Relaxed structures from a DFT study of an adlayer of (CH3)3CN on Mo/Si-terminated tetragonal MoSi2(110)

They can include metastable forms and reference structures, such as a clean host or a free molecule. Learned potentials proposed many of the starting structures, and made any amorphous part.

A slab (C4H9Mo28NSi56), relaxed in rev-vdW-DF2 with the first 42 atoms held:
98
Lattice="12.0174 0 0 -6.0044 10.4182 0 0 0 25" pbc="T T F"
Si 10.746 0.245 6
Mo 8.155 0.744 6
Si 5.564 1.243 6
Si 3.021 1.733 6
Mo 0.43 2.232 6
Si 9.857 2.732 6
Si 7.314 3.222 6
Mo 4.723 3.721 6
Si 2.132 4.22 6
Si -0.411 4.71 6
Mo -3.002 5.209 6
Si 6.424 5.708 6
Si 3.881 6.198 6
Mo 1.29 6.697 6
Si -1.301 7.197 6
Si -3.844 7.686 6
Mo 5.583 8.186 6
Si 2.992 8.685 6
Si 0.449 9.175 6
Mo -2.142 9.674 6
Si -4.733 10.173 6
Mo 0 0 8.274
Si 9.426 0.499 8.274
Si 6.884 0.989 8.274
Mo 4.293 1.488 8.274
Si 1.702 1.988 8.274
Si -0.841 2.477 8.274
Mo 8.585 2.977 8.274
Si 5.994 3.476 8.274
Si 3.451 3.966 8.274
Mo 0.86 4.465 8.274
Si -1.731 4.964 8.274
Si 7.744 5.454 8.274
Mo 5.153 5.953 8.274
Si 2.562 6.452 8.274
Si 0.019 6.942 8.274
Mo -2.572 7.441 8.274
Si 6.854 7.941 8.274
Si 4.312 8.431 8.274
Mo 1.721 8.93 8.274
Si -0.871 9.429 8.274
Si -3.413 9.919 8.274
Mo 8.154 0.749 10.528
Mo 0.433 2.234 10.521
Mo 4.723 3.729 10.505
Mo 9.013 5.196 10.5
Mo 1.288 6.697 10.522
Mo 5.584 8.182 10.528
Si 0.467 9.171 10.53
Si -4.75 10.176 10.531
Si 10.743 0.245 10.578
Si 5.566 1.256 10.577
Si 3.025 1.745 10.574
Si 9.858 2.73 10.572
Si 7.314 3.224 10.561
Si 2.132 4.223 10.561
Si -0.414 4.707 10.562
Si 6.425 5.705 10.562
Si 3.88 6.2 10.572
Si -1.305 7.181 10.576
Si -3.844 7.671 10.575
Si 2.996 8.686 10.58
Mo -2.143 9.675 10.569
Mo 0.011 0.001 12.721
Mo 4.299 1.515 12.733
Mo 8.585 2.997 12.716
Mo 0.858 4.466 12.711
Mo 5.154 5.936 12.716
Mo -2.571 7.432 12.736
Mo 1.71 8.937 12.72
Si 1.676 2.002 12.837
Si -0.806 2.473 12.838
Si 5.973 3.469 12.793
Si 3.468 3.964 12.793
Si -1.754 4.98 12.796
Si 7.773 5.47 12.796
Si 2.523 6.463 12.841
Si 0.044 6.934 12.841
Si 6.825 7.934 12.846
Si -0.783 9.42 12.775
Si -3.507 9.93 12.784
Si 9.39 0.509 12.85
Si 6.912 1.006 12.856
Si 4.353 8.427 12.857
N -2.172 9.533 13.993
H 4.557 1.243 15.431
C -2.157 9.597 15.494
H 2.778 1.082 15.622
H 0.024 9.541 15.639
H -3.308 7.76 15.729
H -0.757 7.937 15.697
H -4.306 9.239 15.676
C 3.749 0.652 15.91
C -3.356 8.817 16.041
C -0.853 8.988 16.013
H 3.866 0.763 16.999
H -3.362 8.853 17.141
H -0.837 9.02 17.112

A slab (C4H9Mo28NSi56), relaxed in rev-vdW-DF2 with the first 42 atoms held:
98
Lattice="12.0174 0 0 -6.0044 10.4182 0 0 0 25" pbc="T T F"
Si 10.746 0.245 6
Mo 8.155 0.744 6
Si 5.564 1.243 6
Si 3.021 1.733 6
Mo 0.43 2.232 6
Si 9.857 2.732 6
Si 7.314 3.222 6
Mo 4.723 3.721 6
Si 2.132 4.22 6
Si -0.411 4.71 6
Mo -3.002 5.209 6
Si 6.424 5.708 6
Si 3.881 6.198 6
Mo 1.29 6.697 6
Si -1.301 7.197 6
Si -3.844 7.686 6
Mo 5.583 8.186 6
Si 2.992 8.685 6
Si 0.449 9.175 6
Mo -2.142 9.674 6
Si -4.733 10.173 6
Mo 0 0 8.274
Si 9.426 0.499 8.274
Si 6.884 0.989 8.274
Mo 4.293 1.488 8.274
Si 1.702 1.988 8.274
Si -0.841 2.477 8.274
Mo 8.585 2.977 8.274
Si 5.994 3.476 8.274
Si 3.451 3.966 8.274
Mo 0.86 4.465 8.274
Si -1.731 4.964 8.274
Si 7.744 5.454 8.274
Mo 5.153 5.953 8.274
Si 2.562 6.452 8.274
Si 0.019 6.942 8.274
Mo -2.572 7.441 8.274
Si 6.854 7.941 8.274
Si 4.312 8.431 8.274
Mo 1.721 8.93 8.274
Si -0.871 9.429 8.274
Si -3.413 9.919 8.274
Mo 8.155 0.736 10.505
Mo 0.427 2.231 10.521
Mo 4.724 3.716 10.528
Si -0.395 4.707 10.53
Si 6.407 5.712 10.533
Mo 1.289 6.701 10.528
Mo 5.585 8.186 10.521
Mo -2.139 9.689 10.5
Si 10.746 0.241 10.561
Si 5.564 1.241 10.561
Si 3.019 1.735 10.571
Si 9.854 2.718 10.576
Si 7.313 3.209 10.575
Si 2.134 4.22 10.579
Mo -3.003 5.209 10.571
Si 3.878 6.197 10.58
Si -1.3 7.213 10.576
Si -3.839 7.702 10.575
Si 2.994 8.683 10.572
Si 0.449 9.178 10.562
Si -4.73 10.176 10.561
Mo 4.292 1.469 12.716
Mo 8.582 2.942 12.732
Mo 0.846 4.465 12.719
Mo 5.161 5.945 12.722
Mo -2.57 7.453 12.736
Mo 1.72 8.945 12.715
Mo -6.001 10.415 12.711
Si 9.412 0.499 12.793
Si 6.901 0.991 12.792
Si 1.665 1.993 12.836
Si -0.817 2.459 12.845
Si 5.966 3.46 12.846
Si -1.647 4.947 12.778
Si 7.655 5.468 12.786
Si 0.045 6.951 12.848
Si 6.826 7.945 12.836
Si 4.349 8.419 12.842
Si -0.9 9.413 12.798
Si -3.389 9.904 12.795
Si 3.485 3.954 12.851
Si 2.519 6.455 12.855
N -2.969 5.386 13.996
H 9.119 3.133 15.431
C -2.977 5.313 15.495
H 7.461 3.806 15.604
H -0.877 4.723 15.641
H 7.093 6.288 15.675
H -1.15 6.485 15.708
H -3.535 7.406 15.742
C 8.513 3.931 15.903
C -1.552 5.508 16.018
C 8.123 6.409 16.046
H 8.577 3.789 16.993
H -1.548 5.466 17.117
H 8.102 6.367 17.145

A slab (C8H18Mo28N2Si56), relaxed in rev-vdW-DF2 with the first 42 atoms held:
112
Lattice="12.0174 0 0 -6.0044 10.4182 0 0 0 25" pbc="T T F"
Si 10.746 0.245 6
Mo 8.155 0.744 6
Si 5.564 1.243 6
Si 3.021 1.733 6
Mo 0.43 2.232 6
Si 9.857 2.732 6
Si 7.314 3.222 6
Mo 4.723 3.721 6
Si 2.132 4.22 6
Si -0.411 4.71 6
Mo -3.002 5.209 6
Si 6.424 5.708 6
Si 3.881 6.198 6
Mo 1.29 6.697 6
Si -1.301 7.197 6
Si -3.844 7.686 6
Mo 5.583 8.186 6
Si 2.992 8.685 6
Si 0.449 9.175 6
Mo -2.142 9.674 6
Si -4.733 10.173 6
Mo 0 0 8.274
Si 9.426 0.499 8.274
Si 6.884 0.989 8.274
Mo 4.293 1.488 8.274
Si 1.702 1.988 8.274
Si -0.841 2.477 8.274
Mo 8.585 2.977 8.274
Si 5.994 3.476 8.274
Si 3.451 3.966 8.274
Mo 0.86 4.465 8.274
Si -1.731 4.964 8.274
Si 7.744 5.454 8.274
Mo 5.153 5.953 8.274
Si 2.562 6.452 8.274
Si 0.019 6.942 8.274
Mo -2.572 7.441 8.274
Si 6.854 7.941 8.274
Si 4.312 8.431 8.274
Mo 1.721 8.93 8.274
Si -0.871 9.429 8.274
Si -3.413 9.919 8.274
Mo 8.157 0.734 10.518
Si 3.032 1.733 10.532
Mo 4.723 3.721 10.526
Si 6.413 5.708 10.531
Mo 1.288 6.708 10.518
Mo 5.58 8.159 10.493
Mo -2.139 9.701 10.493
Si 10.743 0.217 10.57
Si 5.571 1.247 10.571
Mo 0.426 2.224 10.585
Si 9.844 2.718 10.556
Si 7.317 3.21 10.581
Si 2.128 4.231 10.581
Si -0.399 4.724 10.556
Mo -2.998 5.217 10.585
Si 3.875 6.195 10.571
Si -1.298 7.224 10.57
Si -3.839 7.703 10.559
Si 2.995 8.678 10.558
Si 0.446 9.182 10.558
Si -4.737 10.157 10.559
Mo 4.28 1.495 12.716
Mo 8.59 2.919 12.732
Mo 0.855 4.523 12.732
Mo 5.166 5.947 12.716
Mo -2.569 7.489 12.723
Mo 1.721 8.93 12.699
Mo 6.011 10.37 12.723
Si 9.416 0.483 12.827
Si 6.911 0.977 12.835
Si 1.781 1.979 12.799
Si 5.978 3.449 12.829
Si 3.467 3.993 12.83
Si 7.664 5.463 12.798
Si 2.535 6.464 12.835
Si 0.029 6.958 12.827
Si 6.837 7.948 12.778
Si 4.337 8.421 12.8
Si -0.896 9.438 12.8
Si -3.396 9.911 12.778
Si -0.888 2.477 12.852
Si -1.684 4.965 12.852
N 0.419 1.812 14.026
N -2.992 5.629 14.026
H 8.652 3.443 15.441
H 0.782 4.003 15.434
C 0.525 1.831 15.517
C -3.099 5.614 15.517
H 2.356 0.631 15.562
H 2.303 3.092 15.64
H 7.134 4.361 15.639
H 7.095 6.824 15.559
H -3.41 7.766 15.695
H -5.155 10.099 15.7
H 10.623 0.843 15.791
H -1.483 2.621 15.804
H -1.097 4.81 15.809
H -1.172 6.588 15.789
C 1.242 3.125 15.93
C 8.194 4.325 15.933
C 1.342 0.622 15.993
C -3.909 6.828 15.99
C -0.878 1.76 16.117
C -1.696 5.677 16.118
H 1.183 3.287 17.018
H 8.249 4.167 17.022
H 1.434 0.642 17.09
H 8.016 6.812 17.087
H -0.824 1.758 17.216
H -1.751 5.684 17.217

A slab (C8H18Mo28N2Si56), relaxed in rev-vdW-DF2 with the first 42 atoms held:
112
Lattice="12.0174 0 0 -6.0044 10.4182 0 0 0 25" pbc="T T F"
Si 10.746 0.245 6
Mo 8.155 0.744 6
Si 5.564 1.243 6
Si 3.021 1.733 6
Mo 0.43 2.232 6
Si 9.857 2.732 6
Si 7.314 3.222 6
Mo 4.723 3.721 6
Si 2.132 4.22 6
Si -0.411 4.71 6
Mo -3.002 5.209 6
Si 6.424 5.708 6
Si 3.881 6.198 6
Mo 1.29 6.697 6
Si -1.301 7.197 6
Si -3.844 7.686 6
Mo 5.583 8.186 6
Si 2.992 8.685 6
Si 0.449 9.175 6
Mo -2.142 9.674 6
Si -4.733 10.173 6
Mo 0 0 8.274
Si 9.426 0.499 8.274
Si 6.884 0.989 8.274
Mo 4.293 1.488 8.274
Si 1.702 1.988 8.274
Si -0.841 2.477 8.274
Mo 8.585 2.977 8.274
Si 5.994 3.476 8.274
Si 3.451 3.966 8.274
Mo 0.86 4.465 8.274
Si -1.731 4.964 8.274
Si 7.744 5.454 8.274
Mo 5.153 5.953 8.274
Si 2.562 6.452 8.274
Si 0.019 6.942 8.274
Mo -2.572 7.441 8.274
Si 6.854 7.941 8.274
Si 4.312 8.431 8.274
Mo 1.721 8.93 8.274
Si -0.871 9.429 8.274
Si -3.413 9.919 8.274
Mo 8.152 0.731 10.502
Mo 0.43 2.232 10.524
Mo 4.726 3.735 10.502
Si -0.399 4.701 10.531
Si 6.41 5.708 10.527
Mo 1.285 6.702 10.529
Mo 5.589 8.182 10.529
Si 0.464 9.176 10.527
Si -4.745 10.182 10.531
Si 10.743 0.24 10.569
Si 5.565 1.257 10.561
Si 3.02 1.752 10.576
Si 9.858 2.713 10.576
Si 7.313 3.208 10.561
Si 2.135 4.226 10.569
Mo 9.013 5.191 10.565
Si 3.877 6.201 10.576
Si -1.304 7.197 10.587
Si -3.84 7.687 10.587
Si 2.996 8.682 10.576
Mo -2.14 9.693 10.565
Mo 4.295 1.507 12.722
Mo 8.583 2.959 12.721
Mo 0.854 4.474 12.712
Mo 5.16 5.933 12.715
Mo -2.572 7.44 12.742
Mo 1.713 8.95 12.715
Mo -5.997 10.408 12.712
Si 9.403 0.51 12.801
Si 6.905 1 12.791
Si 5.973 3.465 12.79
Si 3.475 3.955 12.8
Si -1.648 4.964 12.778
Si 7.664 5.483 12.773
Si 2.524 6.465 12.848
Si 4.349 8.417 12.848
Si -0.791 9.399 12.774
Si -3.495 9.918 12.779
Si 1.67 2.007 12.856
Si -0.81 2.458 12.856
Si 0.048 6.943 12.876
Si 6.825 7.939 12.876
N 8.975 5.054 14
N -2.098 9.841 14.001
H 4.094 1.769 15.345
H 8.792 2.713 15.351
H 5.679 0.943 15.532
H 7.207 3.538 15.539
C 8.926 4.894 15.495
C -2.046 10.006 15.496
H 1.955 0.435 15.665
H -1.086 4.051 15.664
H 7.056 5.991 15.719
H -0.176 8.909 15.719
C 4.622 0.93 15.838
C 8.264 3.553 15.844
H -1.128 5.825 15.759
H -3.506 7.006 15.812
H -1.631 7.895 15.821
H -4.009 9.078 15.767
C -1.662 4.908 16.047
C -3.474 9.996 16.05
C 8.093 6.029 16.091
C -1.212 8.873 16.094
H 4.577 1.111 16.925
H 8.311 3.375 16.93
H -1.682 4.846 17.145
H -3.452 10.062 17.148
H 8.073 5.958 17.19
H -1.188 8.95 17.192

A slab (C8H18Mo28N2Si56), relaxed in rev-vdW-DF2 with the first 42 atoms held:
112
Lattice="12.0174 0 0 -6.0044 10.4182 0 0 0 25" pbc="T T F"
Si 10.746 0.245 6
Mo 8.155 0.744 6
Si 5.564 1.243 6
Si 3.021 1.733 6
Mo 0.43 2.232 6
Si 9.857 2.732 6
Si 7.314 3.222 6
Mo 4.723 3.721 6
Si 2.132 4.22 6
Si -0.411 4.71 6
Mo -3.002 5.209 6
Si 6.424 5.708 6
Si 3.881 6.198 6
Mo 1.29 6.697 6
Si -1.301 7.197 6
Si -3.844 7.686 6
Mo 5.583 8.186 6
Si 2.992 8.685 6
Si 0.449 9.175 6
Mo -2.142 9.674 6
Si -4.733 10.173 6
Mo 0 0 8.274
Si 9.426 0.499 8.274
Si 6.884 0.989 8.274
Mo 4.293 1.488 8.274
Si 1.702 1.988 8.274
Si -0.841 2.477 8.274
Mo 8.585 2.977 8.274
Si 5.994 3.476 8.274
Si 3.451 3.966 8.274
Mo 0.86 4.465 8.274
Si -1.731 4.964 8.274
Si 7.744 5.454 8.274
Mo 5.153 5.953 8.274
Si 2.562 6.452 8.274
Si 0.019 6.942 8.274
Mo -2.572 7.441 8.274
Si 6.854 7.941 8.274
Si 4.312 8.431 8.274
Mo 1.721 8.93 8.274
Si -0.871 9.429 8.274
Si -3.413 9.919 8.274
Si 5.552 1.239 10.541
Si 3.033 1.737 10.541
Mo 4.727 3.719 10.52
Mo -2.999 5.217 10.516
Si 3.878 6.198 10.547
Mo 1.29 6.697 10.465
Si -1.298 7.197 10.547
Mo 5.579 8.177 10.516
Mo -2.147 9.675 10.52
Si 10.753 0.228 10.559
Mo 8.152 0.734 10.589
Mo 0.433 2.243 10.589
Si 9.849 2.748 10.559
Si 7.319 3.232 10.582
Si 2.136 4.238 10.57
Si -0.407 4.73 10.571
Si 6.429 5.708 10.563
Si -3.849 7.686 10.563
Si 2.988 8.665 10.571
Si 0.444 9.156 10.57
Si -4.739 10.162 10.582
Mo 4.293 1.488 12.719
Mo 8.61 3.035 12.735
Mo 0.875 4.521 12.733
Mo 5.142 5.946 12.699
Mo -2.562 7.448 12.699
Mo 1.706 8.872 12.733
Mo 5.988 10.36 12.735
Si 6.812 1.029 12.81
Si 1.773 1.947 12.809
Si 5.969 3.497 12.84
Si 3.476 3.974 12.82
Si -1.745 4.982 12.824
Si 7.778 5.471 12.827
Si 2.547 6.459 12.753
Si 0.034 6.935 12.753
Si 6.82 7.924 12.827
Si 4.325 8.412 12.824
Si -0.896 9.42 12.82
Si -3.389 9.897 12.84
Si 9.46 0.484 12.861
Si -0.875 2.492 12.86
N 7.992 0.312 14.032
N 0.592 2.661 14.031
H 0.057 0.461 15.346
H 8.527 2.511 15.349
C 7.91 0.417 15.519
C 0.674 2.555 15.519
H 5.754 0.052 15.585
H 1.808 0.69 15.615
H 6.775 2.282 15.617
H 2.829 2.92 15.586
H 10.066 0.362 15.808
H -1.483 2.609 15.807
H -0.705 4.21 15.823
H 1.831 4.388 15.773
H 0.748 9.002 15.772
H 3.284 9.18 15.823
C 0.812 1.069 15.887
C 7.771 1.903 15.889
C 1.903 3.318 16.028
C 0.676 10.072 16.027
C -0.589 3.159 16.131
C 3.168 10.231 16.131
H 0.659 0.903 16.965
H 7.923 2.068 16.967
H 1.974 3.224 17.123
H 0.604 10.166 17.122
H -0.539 3.12 17.23
H 3.118 10.269 17.23

A slab (C8H18Mo28N2Si56), relaxed in rev-vdW-DF2 with the first 42 atoms held:
112
Lattice="12.0174 0 0 -6.0044 10.4182 0 0 0 25" pbc="T T F"
Si 10.746 0.245 6
Mo 8.155 0.744 6
Si 5.564 1.243 6
Si 3.021 1.733 6
Mo 0.43 2.232 6
Si 9.857 2.732 6
Si 7.314 3.222 6
Mo 4.723 3.721 6
Si 2.132 4.22 6
Si -0.411 4.71 6
Mo -3.002 5.209 6
Si 6.424 5.708 6
Si 3.881 6.198 6
Mo 1.29 6.697 6
Si -1.301 7.197 6
Si -3.844 7.686 6
Mo 5.583 8.186 6
Si 2.992 8.685 6
Si 0.449 9.175 6
Mo -2.142 9.674 6
Si -4.733 10.173 6
Mo 0 0 8.274
Si 9.426 0.499 8.274
Si 6.884 0.989 8.274
Mo 4.293 1.488 8.274
Si 1.702 1.988 8.274
Si -0.841 2.477 8.274
Mo 8.585 2.977 8.274
Si 5.994 3.476 8.274
Si 3.451 3.966 8.274
Mo 0.86 4.465 8.274
Si -1.731 4.964 8.274
Si 7.744 5.454 8.274
Mo 5.153 5.953 8.274
Si 2.562 6.452 8.274
Si 0.019 6.942 8.274
Mo -2.572 7.441 8.274
Si 6.854 7.941 8.274
Si 4.312 8.431 8.274
Mo 1.721 8.93 8.274
Si -0.871 9.429 8.274
Si -3.413 9.919 8.274
Mo 8.152 0.731 10.503
Mo 0.43 2.233 10.523
Mo 4.726 3.735 10.502
Si -0.398 4.702 10.531
Si 6.41 5.708 10.527
Mo 1.284 6.701 10.53
Mo 5.589 8.182 10.53
Si 0.462 9.176 10.527
Si -4.747 10.182 10.532
Si 10.742 0.239 10.568
Si 5.567 1.258 10.564
Si 3.022 1.752 10.573
Si 9.855 2.714 10.573
Si 7.31 3.208 10.564
Si 2.135 4.226 10.568
Mo 9.015 5.192 10.565
Si 3.878 6.202 10.576
Si -1.304 7.197 10.587
Si -3.841 7.687 10.587
Si 2.995 8.682 10.576
Mo -2.142 9.693 10.565
Mo 4.303 1.504 12.72
Mo 8.574 2.962 12.721
Mo 0.855 4.47 12.712
Mo 5.162 5.935 12.714
Mo -2.573 7.44 12.742
Mo 1.71 8.948 12.714
Mo -6 10.413 12.713
Si 9.399 0.509 12.799
Si 6.903 1.005 12.807
Si 1.669 2.003 12.841
Si -0.81 2.462 12.842
Si 5.974 3.46 12.806
Si 3.478 3.956 12.797
Si -1.64 4.963 12.78
Si 7.672 5.481 12.77
Si 2.525 6.464 12.849
Si 4.348 8.419 12.849
Si -0.8 9.402 12.77
Si -3.504 9.92 12.783
Si 0.048 6.941 12.876
Si 6.825 7.942 12.876
N 8.992 5.051 14
N -2.115 9.847 14
H 4.618 1.67 15.342
H 8.26 2.825 15.363
H 2.842 1.508 15.546
C 8.966 4.893 15.496
C -2.084 10.019 15.495
H 10.037 2.982 15.558
H 6.79 4.876 15.646
H 0.092 10.044 15.639
H -0.906 5.197 15.735
H 7.504 6.503 15.742
H -4.227 9.712 15.74
C 3.816 1.093 15.842
H -1.866 6.691 15.806
H -3.264 8.221 15.829
H -0.615 8.417 15.753
C 9.066 3.404 15.855
C 7.646 5.452 16.034
C -0.761 9.47 16.035
C -1.854 5.631 16.095
C -3.279 9.284 16.105
H 3.936 1.241 16.927
H 8.951 3.265 16.942
H 7.631 5.391 17.133
H -0.743 9.541 17.133
H -1.871 5.568 17.195
H -3.26 9.361 17.203

A slab (C12H27Mo28N3Si56), relaxed in rev-vdW-DF2 with the first 42 atoms held:
126
Lattice="12.0174 0 0 -6.0044 10.4182 0 0 0 25" pbc="T T F"
Si 10.746 0.245 6
Mo 8.155 0.744 6
Si 5.564 1.243 6
Si 3.021 1.733 6
Mo 0.43 2.232 6
Si 9.857 2.732 6
Si 7.314 3.222 6
Mo 4.723 3.721 6
Si 2.132 4.22 6
Si -0.411 4.71 6
Mo -3.002 5.209 6
Si 6.424 5.708 6
Si 3.881 6.198 6
Mo 1.29 6.697 6
Si -1.301 7.197 6
Si -3.844 7.686 6
Mo 5.583 8.186 6
Si 2.992 8.685 6
Si 0.449 9.175 6
Mo -2.142 9.674 6
Si -4.733 10.173 6
Mo 0 0 8.274
Si 9.426 0.499 8.274
Si 6.884 0.989 8.274
Mo 4.293 1.488 8.274
Si 1.702 1.988 8.274
Si -0.841 2.477 8.274
Mo 8.585 2.977 8.274
Si 5.994 3.476 8.274
Si 3.451 3.966 8.274
Mo 0.86 4.465 8.274
Si -1.731 4.964 8.274
Si 7.744 5.454 8.274
Mo 5.153 5.953 8.274
Si 2.562 6.452 8.274
Si 0.019 6.942 8.274
Mo -2.572 7.441 8.274
Si 6.854 7.941 8.274
Si 4.312 8.431 8.274
Mo 1.721 8.93 8.274
Si -0.871 9.429 8.274
Si -3.413 9.919 8.274
Mo 8.152 0.727 10.503
Mo 0.431 2.233 10.512
Mo 4.726 3.739 10.509
Si -0.401 4.697 10.525
Si 6.414 5.706 10.535
Mo 1.293 6.702 10.546
Si 0.46 9.175 10.528
Si -4.743 10.186 10.527
Si 10.747 0.252 10.564
Si 5.567 1.26 10.556
Si 3.022 1.745 10.566
Si 9.857 2.72 10.565
Si 7.31 3.206 10.557
Si 2.134 4.213 10.566
Mo 9.012 5.194 10.563
Si 3.882 6.201 10.583
Si -1.298 7.195 10.586
Si -3.844 7.686 10.585
Mo 5.578 8.182 10.552
Si 2.993 8.683 10.583
Mo -2.141 9.687 10.561
Mo 0.035 0.002 12.714
Mo 4.314 1.503 12.701
Mo 8.566 2.96 12.703
Mo 0.827 4.462 12.709
Mo 5.147 5.926 12.732
Mo -2.568 7.448 12.727
Mo 1.729 8.963 12.73
Si 9.406 0.538 12.8
Si 6.883 0.99 12.8
Si 1.693 2.022 12.831
Si -0.829 2.442 12.829
Si 5.996 3.475 12.809
Si 3.483 3.926 12.831
Si -1.642 4.975 12.776
Si 7.669 5.465 12.793
Si 2.495 6.262 12.801
Si 4.387 8.615 12.821
Si -0.787 9.417 12.777
Si -3.497 9.919 12.78
Si 0.018 6.96 12.891
Si 6.865 7.932 12.883
N 3.364 7.489 13.865
N 9.019 5.012 14.011
N -2.135 9.805 14.008
H 4.489 1.641 15.382
H 8.389 2.741 15.357
H 4.946 5.986 15.406
C 3.375 7.485 15.401
H 2.717 1.414 15.55
H 10.166 2.933 15.515
C 9.051 4.822 15.503
H 2.199 9.318 15.501
C -2.141 9.966 15.503
H 2.415 5.528 15.614
H 1.279 6.899 15.603
H 5.538 7.668 15.596
H 3.962 9.583 15.589
H 6.891 4.739 15.721
H -0.823 5.16 15.695
H -4.274 9.582 15.721
H 0.022 10.083 15.693
C 9.193 3.331 15.839
H 7.562 6.386 15.814
H -1.803 6.638 15.809
H -3.261 8.123 15.795
H -0.615 8.423 15.764
C 3.7 1.031 15.863
C 2.273 6.571 15.94
C 4.732 6.971 15.869
C 3.146 8.912 15.9
C 7.739 5.338 16.092
C -1.767 5.575 16.084
C -3.316 9.181 16.09
C -0.809 9.463 16.064
H 9.104 3.18 16.928
H 3.792 1.168 16.953
H 2.296 6.596 17.041
H 4.738 6.832 16.962
H 3.085 8.919 17
H 7.759 5.265 17.191
H -1.759 5.496 17.183
H -3.308 9.239 17.19
H -0.816 9.516 17.164

A slab (C12H27Mo28N3Si56), relaxed in rev-vdW-DF2 with the first 42 atoms held:
126
Lattice="12.0174 0 0 -6.0044 10.4182 0 0 0 25" pbc="T T F"
Si 10.746 0.245 6
Mo 8.155 0.744 6
Si 5.564 1.243 6
Si 3.021 1.733 6
Mo 0.43 2.232 6
Si 9.857 2.732 6
Si 7.314 3.222 6
Mo 4.723 3.721 6
Si 2.132 4.22 6
Si -0.411 4.71 6
Mo -3.002 5.209 6
Si 6.424 5.708 6
Si 3.881 6.198 6
Mo 1.29 6.697 6
Si -1.301 7.197 6
Si -3.844 7.686 6
Mo 5.583 8.186 6
Si 2.992 8.685 6
Si 0.449 9.175 6
Mo -2.142 9.674 6
Si -4.733 10.173 6
Mo 0 0 8.274
Si 9.426 0.499 8.274
Si 6.884 0.989 8.274
Mo 4.293 1.488 8.274
Si 1.702 1.988 8.274
Si -0.841 2.477 8.274
Mo 8.585 2.977 8.274
Si 5.994 3.476 8.274
Si 3.451 3.966 8.274
Mo 0.86 4.465 8.274
Si -1.731 4.964 8.274
Si 7.744 5.454 8.274
Mo 5.153 5.953 8.274
Si 2.562 6.452 8.274
Si 0.019 6.942 8.274
Mo -2.572 7.441 8.274
Si 6.854 7.941 8.274
Si 4.312 8.431 8.274
Mo 1.721 8.93 8.274
Si -0.871 9.429 8.274
Si -3.413 9.919 8.274
Si 5.553 1.23 10.547
Si 3.034 1.747 10.544
Si 9.849 2.736 10.549
Mo 4.731 3.72 10.524
Mo -3.007 5.22 10.536
Si 3.881 6.196 10.547
Mo 1.289 6.696 10.459
Si -1.3 7.198 10.546
Mo 5.591 8.178 10.536
Mo -2.149 9.674 10.521
Si 10.752 0.242 10.553
Mo 8.15 0.719 10.579
Mo 0.435 2.257 10.577
Si 7.315 3.211 10.574
Si 2.139 4.239 10.563
Si -0.414 4.733 10.572
Si 6.429 5.709 10.572
Si -3.85 7.687 10.571
Si 2.994 8.661 10.568
Si 0.443 9.156 10.562
Si -4.736 10.185 10.572
Mo 4.293 1.484 12.72
Mo 8.623 2.998 12.719
Mo 0.883 4.539 12.72
Mo 5.164 5.93 12.718
Si 2.571 6.446 12.734
Si 0.011 6.944 12.738
Mo -2.583 7.464 12.715
Mo 1.697 8.85 12.718
Mo 5.978 10.403 12.722
Si 6.83 1.039 12.832
Si 1.761 1.949 12.822
Si 3.466 3.993 12.816
Si 7.738 5.259 12.793
Si 6.849 8.143 12.809
Si 4.309 8.419 12.834
Si -0.884 9.402 12.806
Si -3.378 9.928 12.847
Si 9.45 0.446 12.868
Si -0.871 2.536 12.854
Si 5.95 3.473 12.869
Si -1.731 4.983 12.853
N 7.261 6.688 13.848
N 7.983 0.239 14.041
N 0.587 2.704 14.038
H -2.588 7.25 15.328
C 7.314 6.711 15.384
C 7.917 0.252 15.531
C 0.649 2.674 15.528
H 0.98 0.526 15.586
H 5.772 0.67 15.62
H 11.276 1.002 15.633
H 2.794 2.253 15.62
H 7.58 2.394 15.616
H 6.692 4.633 15.602
H 8.465 4.863 15.587
H 5.144 6.665 15.58
H 5.836 8.307 15.59
H -3.691 8.647 15.553
H 0.175 9.351 15.64
H 9.303 1.924 15.654
H -1.342 3.56 15.712
H 2.387 3.99 15.654
H 3.902 9.784 15.711
H -0.006 4.732 15.795
C -3.528 7.591 15.814
H 2.569 8.608 15.771
C 7.512 5.295 15.925
C 5.999 7.273 15.926
C 0.265 1.263 15.993
C 8.298 1.656 16.013
C 2.071 2.994 16.001
C 0.489 10.345 15.997
C -0.321 3.719 16.092
C 2.88 9.618 16.084
H -3.373 7.52 16.902
H 7.513 5.328 17.026
H 6.013 7.254 17.027
H 0.273 1.18 17.092
H 8.292 1.727 17.112
H 2.109 2.979 17.102
H 0.449 10.35 17.098
H -0.344 3.666 17.191
H 2.899 9.655 17.184
